Relaxed surfaces of SrGa12O19 (P63mc)

Miller indices refer to the conventional cell with roughly a = 5.9 Å, c = 23.1 Å. A slab's termination, or an adsorbate's site, needn't be the most stable one. Unless it was free, the lattice is the bulk crystal's, which may come from another functional.

A (10-10) slab (48 Ga, 76 O and 4 Sr atoms), relaxed in r2SCAN with the first 76 atoms held:
128
Lattice="5.797 0 0 0 22.8154 0 0 0 27.1142" pbc="T T F"
Ga 2.899 0.168 11.047
O 2.899 2.289 11.047
Ga 2.899 5.728 11.047
O 2.899 9.116 11.047
O 0 9.152 11.003
Ga 2.899 11.576 11.047
O 0 13.709 11.002
O 2.899 13.696 11.047
Ga 2.899 17.135 11.047
O 2.899 20.524 11.047
O 0 2.301 11.092
O 0 20.559 11.091
O 1.544 6.912 11.829
O 4.253 6.912 11.829
O 1.549 15.925 11.826
O 4.248 15.925 11.826
Ga 1.431 3.234 11.894
Ga 4.366 3.234 11.894
Ga 1.44 19.631 11.889
Ga 4.357 19.631 11.889
O 1.315 11.44 11.961
O 4.482 11.44 11.961
O 2.899 4.517 12.605
O 2.899 18.319 12.61
O 0 4.463 12.72
Ga 0 6.346 12.72
Ga 2.899 8.224 12.731
Ga 0 10.059 12.72
Ga 0 12.797 12.72
Ga 2.899 14.641 12.741
Ga 0 16.512 12.72
O 0 18.391 12.72
Sr 0 22.804 12.72
O 2.899 0.032 12.875
O 1.41 2.301 13.535
O 4.387 2.301 13.535
O 1.411 20.559 13.535
O 4.386 20.559 13.535
O 1.487 9.152 13.579
O 4.31 9.152 13.579
O 1.488 13.709 13.58
O 4.309 13.709 13.58
O 0 11.44 14.239
Ga 2.899 1.389 14.394
Ga 0 3.234 14.373
Ga 2.899 5.104 14.394
O 2.899 6.983 14.394
Sr 2.899 11.396 14.394
O 2.899 15.87 14.394
Ga 2.899 17.753 14.394
Ga 0 19.631 14.383
Ga 2.899 21.466 14.394
O 0 6.912 14.504
O 0 15.925 14.509
O 1.583 0.032 15.153
O 4.214 0.032 15.153
Ga 1.459 8.224 15.225
Ga 4.338 8.224 15.225
Ga 1.468 14.641 15.22
Ga 4.329 14.641 15.22
O 1.349 4.517 15.288
O 4.448 4.517 15.288
O 1.354 18.319 15.286
O 4.443 18.319 15.286
O 2.899 9.152 16.024
O 2.899 13.709 16.022
Ga 0 0.168 16.067
O 0 2.289 16.067
O 2.899 2.301 16.112
Ga 0 5.728 16.067
O 0 9.116 16.067
Ga 0 11.576 16.067
O 0 13.696 16.067
Ga 0 17.135 16.067
O 0 20.524 16.067
O 2.899 20.559 16.111
Sr 3.348 22.79 7.713
O 0.009 0.353 7.982
O 2.237 2.186 8.37
O 4.634 20.506 8.381
O 1.73 20.884 8.416
O 5.24 3.299 8.553
Ga 0.557 1.646 9.176
Ga 3.118 20.148 9.246
Ga 0.145 21.636 9.23
Ga 3.478 3.058 9.294
Ga 5.79 4.944 9.437
O 5.782 6.912 9.422
O 5.788 15.798 9.376
O 2.896 7.085 9.546
O 2.896 15.711 9.553
Ga 5.784 17.623 9.675
O 4.306 22.797 10.011
O 4.215 18.281 10.231
O 1.228 0.134 10.33
O 1.545 4.549 10.313
Ga 1.39 8.02 10.267
Ga 4.397 8.031 10.268
Ga 1.401 14.784 10.276
Ga 4.39 14.778 10.275
O 1.536 18.262 10.263
O 4.191 4.564 10.366
O 4.504 15.972 16.747
Ga 1.497 3.377 16.839
Ga 4.306 3.37 16.839
O 1.671 11.541 16.785
O 1.353 15.957 16.802
Ga 1.508 19.427 16.848
Ga 4.299 19.438 16.846
O 1.364 6.853 16.85
O 4.481 6.873 16.884
O 4.391 11.386 17.105
Ga 2.913 6.217 17.441
O 0.002 4.302 17.561
O 0.002 18.493 17.569
O 2.907 4.39 17.738
Ga 2.906 16.351 17.679
O 2.913 18.319 17.692
Ga 5.22 14.468 17.82
Ga 5.572 8.747 17.869
Ga 2.751 10.229 17.887
Ga 2.342 13.055 17.938
O 3.458 14.708 18.562
O 4.056 9.097 18.736
O 1.165 9.48 18.7
O 0.664 13.596 18.744
O 2.889 11.762 19.134
Sr 5.347 11.386 19.402

A (10-10) slab (48 Ga, 76 O and 4 Sr atoms), relaxed in r2SCAN with the first 90 atoms held:
128
Lattice="5.797 0 0 0 22.8154 0 0 0 27.1142" pbc="T T F"
Sr 3.348 22.79 6.463
O 0.009 0.353 6.732
O 2.237 2.186 7.12
O 4.634 20.506 7.131
O 1.73 20.884 7.166
O 5.24 3.299 7.303
Ga 0.557 1.646 7.926
Ga 3.478 3.058 8.044
Ga 3.118 20.148 7.996
Ga 0.145 21.636 7.98
O 5.788 15.798 8.126
Ga 5.79 4.944 8.187
O 5.782 6.912 8.172
O 2.896 7.085 8.296
O 2.896 15.711 8.303
Ga 5.784 17.623 8.425
O 4.306 22.797 8.761
Ga 1.39 8.02 9.017
Ga 4.397 8.031 9.018
Ga 1.401 14.784 9.026
Ga 4.39 14.778 9.025
O 1.536 18.262 9.013
O 4.215 18.281 8.981
O 1.228 0.134 9.08
O 1.545 4.549 9.063
O 4.191 4.564 9.116
Ga 2.899 0.168 9.797
O 0 2.301 9.842
O 2.899 2.289 9.797
Ga 2.899 5.728 9.797
O 2.899 9.116 9.797
O 0 9.152 9.753
Ga 2.899 11.576 9.797
O 0 13.709 9.752
O 2.899 13.696 9.797
Ga 2.899 17.135 9.797
O 2.899 20.524 9.797
O 0 20.559 9.841
Ga 1.431 3.234 10.644
Ga 4.366 3.234 10.644
O 1.544 6.912 10.579
O 4.253 6.912 10.579
O 1.549 15.925 10.576
O 4.248 15.925 10.576
Ga 1.44 19.631 10.639
Ga 4.357 19.631 10.639
O 1.315 11.44 10.711
O 4.482 11.44 10.711
O 2.899 4.517 11.355
O 2.899 18.319 11.36
O 0 4.463 11.47
Ga 0 6.346 11.47
Ga 2.899 8.224 11.481
Ga 0 10.059 11.47
Ga 0 12.797 11.47
Ga 2.899 14.641 11.491
Ga 0 16.512 11.47
O 0 18.391 11.47
Sr 0 22.804 11.47
O 2.899 0.032 11.625
O 1.41 2.301 12.285
O 4.387 2.301 12.285
O 1.487 9.152 12.329
O 4.31 9.152 12.329
O 1.488 13.709 12.33
O 4.309 13.709 12.33
O 1.411 20.559 12.285
O 4.386 20.559 12.285
O 0 11.44 12.989
Ga 2.899 1.389 13.144
Ga 0 3.234 13.123
Ga 2.899 5.104 13.144
O 2.899 6.983 13.144
Sr 2.899 11.396 13.144
O 2.899 15.87 13.144
Ga 2.899 17.753 13.144
Ga 0 19.631 13.133
Ga 2.899 21.466 13.144
O 0 6.912 13.254
O 0 15.925 13.259
O 1.583 0.032 13.903
O 4.214 0.032 13.903
O 1.349 4.517 14.038
O 4.448 4.517 14.038
Ga 1.459 8.224 13.975
Ga 4.338 8.224 13.975
Ga 1.468 14.641 13.97
Ga 4.329 14.641 13.97
O 1.354 18.319 14.036
O 4.443 18.319 14.036
Ga 0 22.606 14.63
O 2.895 9.137 14.777
O 5.788 9.102 14.781
Ga 0.034 11.607 14.817
O 5.745 13.706 14.81
O 2.883 13.755 14.812
O 0.004 2.177 14.916
Ga 0.028 5.734 14.939
Ga 0.085 17.092 14.898
O 0.007 20.656 14.937
O 2.903 2.285 14.995
O 2.912 20.486 15.135
O 1.706 11.54 15.509
O 4.546 15.959 15.535
Ga 1.474 3.324 15.601
Ga 4.339 3.325 15.6
O 1.387 6.879 15.639
O 1.399 15.932 15.566
O 4.495 6.896 15.686
Ga 1.543 19.367 15.692
Ga 4.296 19.353 15.677
O 4.413 11.436 15.848
Ga 2.928 6.18 16.209
O 0.011 4.318 16.322
O 0.028 18.486 16.341
O 2.915 4.384 16.502
Ga 2.945 16.276 16.473
O 2.93 18.205 16.514
Ga 5.593 8.688 16.587
Ga 2.764 10.192 16.629
Ga 5.21 14.391 16.582
Ga 2.359 13.011 16.697
O 3.478 14.653 17.345
O 1.179 9.446 17.417
O 4.106 9.125 17.478
O 0.683 13.558 17.491
O 2.888 11.714 17.886
Sr 5.358 11.316 18.151

A (10-10) slab with H added as an adsorbate (48 Ga, 1 H, 76 O and 4 Sr atoms, net moment 0.3 μB), relaxed in r2SCAN with the first 90 atoms held:
129
Lattice="5.797 0 0 0 22.8154 0 0 0 27.1142" pbc="T T F"
Sr 3.348 22.79 6.463
O 0.009 0.353 6.732
O 2.237 2.186 7.12
O 4.634 20.506 7.131
O 1.73 20.884 7.166
O 5.24 3.299 7.303
Ga 0.557 1.646 7.926
Ga 3.478 3.058 8.044
Ga 3.118 20.148 7.996
Ga 0.145 21.636 7.98
O 5.788 15.798 8.126
Ga 5.79 4.944 8.187
O 5.782 6.912 8.172
O 2.896 7.085 8.296
O 2.896 15.711 8.303
Ga 5.784 17.623 8.425
O 4.306 22.797 8.761
Ga 1.39 8.02 9.017
Ga 4.397 8.031 9.018
Ga 1.401 14.784 9.026
Ga 4.39 14.778 9.025
O 1.536 18.262 9.013
O 4.215 18.281 8.981
O 1.228 0.134 9.08
O 1.545 4.549 9.063
O 4.191 4.564 9.116
Ga 2.899 0.168 9.797
O 0 2.301 9.842
O 2.899 2.289 9.797
Ga 2.899 5.728 9.797
O 2.899 9.116 9.797
O 0 9.152 9.753
Ga 2.899 11.576 9.797
O 0 13.709 9.752
O 2.899 13.696 9.797
Ga 2.899 17.135 9.797
O 2.899 20.524 9.797
O 0 20.559 9.841
Ga 1.431 3.234 10.644
Ga 4.366 3.234 10.644
O 1.544 6.912 10.579
O 4.253 6.912 10.579
O 1.549 15.925 10.576
O 4.248 15.925 10.576
Ga 1.44 19.631 10.639
Ga 4.357 19.631 10.639
O 1.315 11.44 10.711
O 4.482 11.44 10.711
O 2.899 4.517 11.355
O 2.899 18.319 11.36
O 0 4.463 11.47
Ga 0 6.346 11.47
Ga 2.899 8.224 11.481
Ga 0 10.059 11.47
Ga 0 12.797 11.47
Ga 2.899 14.641 11.491
Ga 0 16.512 11.47
O 0 18.391 11.47
Sr 0 22.804 11.47
O 2.899 0.032 11.625
O 1.41 2.301 12.285
O 4.387 2.301 12.285
O 1.487 9.152 12.329
O 4.31 9.152 12.329
O 1.488 13.709 12.33
O 4.309 13.709 12.33
O 1.411 20.559 12.285
O 4.386 20.559 12.285
O 0 11.44 12.989
Ga 2.899 1.389 13.144
Ga 0 3.234 13.123
Ga 2.899 5.104 13.144
O 2.899 6.983 13.144
Sr 2.899 11.396 13.144
O 2.899 15.87 13.144
Ga 2.899 17.753 13.144
Ga 0 19.631 13.133
Ga 2.899 21.466 13.144
O 0 6.912 13.254
O 0 15.925 13.259
O 1.583 0.032 13.903
O 4.214 0.032 13.903
O 1.349 4.517 14.038
O 4.448 4.517 14.038
Ga 1.459 8.224 13.975
Ga 4.338 8.224 13.975
Ga 1.468 14.641 13.97
Ga 4.329 14.641 13.97
O 1.354 18.319 14.036
O 4.443 18.319 14.036
Ga 0 22.629 14.645
O 0.015 9.2 14.778
Ga 0.003 11.595 14.773
O 2.898 2.321 14.855
O 2.897 9.094 14.901
O 2.851 13.738 14.876
O 5.729 13.701 14.861
Ga 0.069 17.125 14.866
O 0.006 20.645 14.949
O 0 2.133 14.968
Ga 5.796 5.73 14.953
O 2.907 20.497 15.133
O 4.503 15.993 15.494
Ga 1.454 3.26 15.586
Ga 4.342 3.26 15.586
O 1.33 7.01 15.736
O 4.465 7.011 15.69
O 1.324 15.905 15.659
Ga 1.516 19.407 15.687
Ga 4.297 19.384 15.672
O 4.331 11.421 15.774
O 1.493 11.567 15.836
O 5.796 4.336 16.301
O 0.016 18.475 16.339
Ga 2.917 7.897 16.483
Ga 0.023 8.403 16.48
Ga 2.926 16.355 16.482
O 2.914 18.236 16.524
Ga 2.888 10.52 16.624
Ga 5.341 14.604 16.578
O 2.897 3.745 16.821
Ga 2.411 13.245 16.8
O 1.592 9.083 17.324
H 2.896 4.537 17.365
O 4.266 9.023 17.364
O 3.548 14.764 17.384
O 0.719 13.699 17.578
O 3.011 11.863 17.949
Sr 5.56 11.434 17.965

A (10-10) slab (48 Ga, 76 O and 4 Sr atoms), relaxed in r2SCAN with the first 90 atoms held:
128
Lattice="5.797 0 0 0 22.8154 0 0 0 27.1142" pbc="T T F"
Sr 3.348 22.79 6.463
O 0.009 0.353 6.732
O 2.237 2.186 7.12
O 4.634 20.506 7.131
O 1.73 20.884 7.166
O 5.24 3.299 7.303
Ga 0.557 1.646 7.926
Ga 3.478 3.058 8.044
Ga 3.118 20.148 7.996
Ga 0.145 21.636 7.98
O 5.788 15.798 8.126
Ga 5.79 4.944 8.187
O 5.782 6.912 8.172
O 2.896 7.085 8.296
O 2.896 15.711 8.303
Ga 5.784 17.623 8.425
O 4.306 22.797 8.761
Ga 1.39 8.02 9.017
Ga 4.397 8.031 9.018
Ga 1.401 14.784 9.026
Ga 4.39 14.778 9.025
O 1.536 18.262 9.013
O 4.215 18.281 8.981
O 1.228 0.134 9.08
O 1.545 4.549 9.063
O 4.191 4.564 9.116
Ga 2.899 0.168 9.797
O 0 2.301 9.842
O 2.899 2.289 9.797
Ga 2.899 5.728 9.797
O 2.899 9.116 9.797
O 0 9.152 9.753
Ga 2.899 11.576 9.797
O 0 13.709 9.752
O 2.899 13.696 9.797
Ga 2.899 17.135 9.797
O 2.899 20.524 9.797
O 0 20.559 9.841
Ga 1.431 3.234 10.644
Ga 4.366 3.234 10.644
O 1.544 6.912 10.579
O 4.253 6.912 10.579
O 1.549 15.925 10.576
O 4.248 15.925 10.576
Ga 1.44 19.631 10.639
Ga 4.357 19.631 10.639
O 1.315 11.44 10.711
O 4.482 11.44 10.711
O 2.899 4.517 11.355
O 2.899 18.319 11.36
O 0 4.463 11.47
Ga 0 6.346 11.47
Ga 2.899 8.224 11.481
Ga 0 10.059 11.47
Ga 0 12.797 11.47
Ga 2.899 14.641 11.491
Ga 0 16.512 11.47
O 0 18.391 11.47
Sr 0 22.804 11.47
O 2.899 0.032 11.625
O 1.41 2.301 12.285
O 4.387 2.301 12.285
O 1.487 9.152 12.329
O 4.31 9.152 12.329
O 1.488 13.709 12.33
O 4.309 13.709 12.33
O 1.411 20.559 12.285
O 4.386 20.559 12.285
O 0 11.44 12.989
Ga 2.899 1.389 13.144
Ga 0 3.234 13.123
Ga 2.899 5.104 13.144
O 2.899 6.983 13.144
Sr 2.899 11.396 13.144
O 2.899 15.87 13.144
Ga 2.899 17.753 13.144
Ga 0 19.631 13.133
Ga 2.899 21.466 13.144
O 0 6.912 13.254
O 0 15.925 13.259
O 1.583 0.032 13.903
O 4.214 0.032 13.903
O 1.349 4.517 14.038
O 4.448 4.517 14.038
Ga 1.459 8.224 13.975
Ga 4.338 8.224 13.975
Ga 1.468 14.641 13.97
Ga 4.329 14.641 13.97
O 1.354 18.319 14.036
O 4.443 18.319 14.036
Ga 0 0.322 14.611
O 2.899 2.335 14.793
O 0.016 9.259 14.758
Ga 0.011 11.449 14.794
O 2.856 13.708 14.833
O 5.731 13.692 14.835
O 2.9 9.115 14.871
Ga 0.077 17.141 14.898
O 0.005 20.536 14.917
O 0 2.17 15.016
Ga 0 5.692 14.953
O 2.907 20.494 15.085
O 4.51 15.98 15.482
O 4.479 7.059 15.649
O 1.349 15.89 15.628
Ga 4.328 19.417 15.646
Ga 1.548 3.354 15.712
Ga 4.249 3.354 15.712
O 1.323 7.056 15.67
Ga 1.487 19.444 15.658
O 4.332 11.433 15.788
O 1.524 11.548 15.798
O 0 4.365 16.289
O 0.022 18.43 16.363
Ga 2.91 7.858 16.472
Ga 0.014 8.402 16.465
Ga 5.322 14.57 16.547
Ga 2.935 16.384 16.462
O 2.92 18.249 16.497
Ga 2.895 10.494 16.628
O 2.898 3.913 16.804
Ga 2.404 13.234 16.778
O 4.25 9.029 17.338
O 1.587 9.066 17.305
O 3.534 14.747 17.347
O 0.706 13.674 17.549
O 2.99 11.854 17.94
Sr 5.544 11.447 18

A (10-10) slab (48 Ga, 76 O and 4 Sr atoms), relaxed in HSE06+D4 with the first 90 atoms held:
128
Lattice="5.797 0 0 0 22.8154 0 0 0 27.1142" pbc="T T F"
Sr 3.348 22.79 6.463
O 0.009 0.353 6.732
O 2.237 2.186 7.12
O 4.634 20.506 7.131
O 1.73 20.884 7.166
O 5.24 3.299 7.303
Ga 0.557 1.646 7.926
Ga 3.478 3.058 8.044
Ga 3.118 20.148 7.996
Ga 0.145 21.636 7.98
O 5.788 15.798 8.126
Ga 5.79 4.944 8.187
O 5.782 6.912 8.172
O 2.896 7.085 8.296
O 2.896 15.711 8.303
Ga 5.784 17.623 8.425
O 4.306 22.797 8.761
Ga 1.39 8.02 9.017
Ga 4.397 8.031 9.018
Ga 1.401 14.784 9.026
Ga 4.39 14.778 9.025
O 1.536 18.262 9.013
O 4.215 18.281 8.981
O 1.228 0.134 9.08
O 1.545 4.549 9.063
O 4.191 4.564 9.116
Ga 2.899 0.168 9.797
O 0 2.301 9.842
O 2.899 2.289 9.797
Ga 2.899 5.728 9.797
O 2.899 9.116 9.797
O 0 9.152 9.753
Ga 2.899 11.576 9.797
O 0 13.709 9.752
O 2.899 13.696 9.797
Ga 2.899 17.135 9.797
O 2.899 20.524 9.797
O 0 20.559 9.841
Ga 1.431 3.234 10.644
Ga 4.366 3.234 10.644
O 1.544 6.912 10.579
O 4.253 6.912 10.579
O 1.549 15.925 10.576
O 4.248 15.925 10.576
Ga 1.44 19.631 10.639
Ga 4.357 19.631 10.639
O 1.315 11.44 10.711
O 4.482 11.44 10.711
O 2.899 4.517 11.355
O 2.899 18.319 11.36
O 0 4.463 11.47
Ga 0 6.346 11.47
Ga 2.899 8.224 11.481
Ga 0 10.059 11.47
Ga 0 12.797 11.47
Ga 2.899 14.641 11.491
Ga 0 16.512 11.47
O 0 18.391 11.47
Sr 0 22.804 11.47
O 2.899 0.032 11.625
O 1.41 2.301 12.285
O 4.387 2.301 12.285
O 1.487 9.152 12.329
O 4.31 9.152 12.329
O 1.488 13.709 12.33
O 4.309 13.709 12.33
O 1.411 20.559 12.285
O 4.386 20.559 12.285
O 0 11.44 12.989
Ga 2.899 1.389 13.144
Ga 0 3.234 13.123
Ga 2.899 5.104 13.144
O 2.899 6.983 13.144
Sr 2.899 11.396 13.144
O 2.899 15.87 13.144
Ga 2.899 17.753 13.144
Ga 0 19.631 13.133
Ga 2.899 21.466 13.144
O 0 6.912 13.254
O 0 15.925 13.259
O 1.583 0.032 13.903
O 4.214 0.032 13.903
O 1.349 4.517 14.038
O 4.448 4.517 14.038
Ga 1.459 8.224 13.975
Ga 4.338 8.224 13.975
Ga 1.468 14.641 13.97
Ga 4.329 14.641 13.97
O 1.354 18.319 14.036
O 4.443 18.319 14.036
Ga 0 0.36 14.577
O 0.017 9.256 14.746
O 2.899 2.347 14.782
Ga 0.013 11.405 14.78
O 2.855 13.714 14.825
O 5.73 13.704 14.822
Ga 0.002 5.698 14.932
O 2.901 9.114 14.856
Ga 0.078 17.141 14.881
O 0.006 20.513 14.905
O 0 2.19 14.992
O 2.908 20.482 15.069
O 4.513 15.983 15.464
O 4.481 7.066 15.63
O 1.349 15.888 15.611
Ga 1.485 19.437 15.639
Ga 4.33 19.409 15.628
Ga 1.551 3.373 15.692
Ga 4.246 3.373 15.691
O 1.324 7.062 15.65
O 4.327 11.422 15.749
O 1.535 11.544 15.746
O 0 4.373 16.264
O 0.023 18.423 16.345
Ga 2.915 7.859 16.449
Ga 0.018 8.403 16.448
Ga 2.937 16.381 16.43
Ga 5.329 14.576 16.517
O 2.921 18.24 16.475
Ga 2.884 10.491 16.584
Ga 2.402 13.235 16.74
O 2.899 3.929 16.778
O 4.256 9.026 17.308
O 1.597 9.063 17.267
O 3.54 14.743 17.308
O 0.706 13.664 17.511
O 2.997 11.854 17.889
Sr 5.481 11.481 17.97

A (10-10) slab with H added as an adsorbate (48 Ga, 1 H, 76 O and 4 Sr atoms, net moment 1 μB), relaxed in HSE06+D4 with the first 90 atoms held:
129
Lattice="5.797 0 0 0 22.8154 0 0 0 27.1142" pbc="T T F"
Sr 3.348 22.79 6.463
O 0.009 0.353 6.732
O 2.237 2.186 7.12
O 4.634 20.506 7.131
O 1.73 20.884 7.166
O 5.24 3.299 7.303
Ga 0.557 1.646 7.926
Ga 3.478 3.058 8.044
Ga 3.118 20.148 7.996
Ga 0.145 21.636 7.98
O 5.788 15.798 8.126
Ga 5.79 4.944 8.187
O 5.782 6.912 8.172
O 2.896 7.085 8.296
O 2.896 15.711 8.303
Ga 5.784 17.623 8.425
O 4.306 22.797 8.761
Ga 1.39 8.02 9.017
Ga 4.397 8.031 9.018
Ga 1.401 14.784 9.026
Ga 4.39 14.778 9.025
O 1.536 18.262 9.013
O 4.215 18.281 8.981
O 1.228 0.134 9.08
O 1.545 4.549 9.063
O 4.191 4.564 9.116
Ga 2.899 0.168 9.797
O 0 2.301 9.842
O 2.899 2.289 9.797
Ga 2.899 5.728 9.797
O 2.899 9.116 9.797
O 0 9.152 9.753
Ga 2.899 11.576 9.797
O 0 13.709 9.752
O 2.899 13.696 9.797
Ga 2.899 17.135 9.797
O 2.899 20.524 9.797
O 0 20.559 9.841
Ga 1.431 3.234 10.644
Ga 4.366 3.234 10.644
O 1.544 6.912 10.579
O 4.253 6.912 10.579
O 1.549 15.925 10.576
O 4.248 15.925 10.576
Ga 1.44 19.631 10.639
Ga 4.357 19.631 10.639
O 1.315 11.44 10.711
O 4.482 11.44 10.711
O 2.899 4.517 11.355
O 2.899 18.319 11.36
O 0 4.463 11.47
Ga 0 6.346 11.47
Ga 2.899 8.224 11.481
Ga 0 10.059 11.47
Ga 0 12.797 11.47
Ga 2.899 14.641 11.491
Ga 0 16.512 11.47
O 0 18.391 11.47
Sr 0 22.804 11.47
O 2.899 0.032 11.625
O 1.41 2.301 12.285
O 4.387 2.301 12.285
O 1.487 9.152 12.329
O 4.31 9.152 12.329
O 1.488 13.709 12.33
O 4.309 13.709 12.33
O 1.411 20.559 12.285
O 4.386 20.559 12.285
O 0 11.44 12.989
Ga 2.899 1.389 13.144
Ga 0 3.234 13.123
Ga 2.899 5.104 13.144
O 2.899 6.983 13.144
Sr 2.899 11.396 13.144
O 2.899 15.87 13.144
Ga 2.899 17.753 13.144
Ga 0 19.631 13.133
Ga 2.899 21.466 13.144
O 0 6.912 13.254
O 0 15.925 13.259
O 1.583 0.032 13.903
O 4.214 0.032 13.903
O 1.349 4.517 14.038
O 4.448 4.517 14.038
Ga 1.459 8.224 13.975
Ga 4.338 8.224 13.975
Ga 1.468 14.641 13.97
Ga 4.329 14.641 13.97
O 1.354 18.319 14.036
O 4.443 18.319 14.036
Ga 0 22.598 14.621
O 2.898 2.332 14.841
O 0.015 9.193 14.766
Ga 5.796 11.6 14.755
Ga 0.071 17.122 14.845
O 0 2.159 14.947
Ga 5.796 5.735 14.93
O 2.897 9.097 14.888
O 2.851 13.746 14.874
O 5.725 13.706 14.854
O 0.007 20.633 14.932
O 2.908 20.482 15.123
O 4.511 15.993 15.477
Ga 1.452 3.271 15.565
Ga 4.344 3.271 15.565
O 1.327 15.903 15.633
O 1.334 7.016 15.716
O 4.463 7.015 15.67
O 4.324 11.412 15.74
Ga 1.518 19.395 15.67
Ga 4.297 19.371 15.656
O 1.486 11.571 15.811
O 5.796 4.35 16.28
O 0.018 18.472 16.318
Ga 2.929 16.347 16.446
Ga 2.921 7.9 16.453
Ga 0.025 8.408 16.459
O 2.914 18.22 16.501
Ga 2.877 10.519 16.582
Ga 5.338 14.607 16.554
O 2.897 3.753 16.797
Ga 2.407 13.244 16.769
O 4.268 9.016 17.334
O 1.6 9.079 17.289
O 3.552 14.764 17.349
H 2.895 4.532 17.352
O 0.719 13.7 17.544
Sr 5.52 11.457 17.923
O 3.023 11.868 17.901
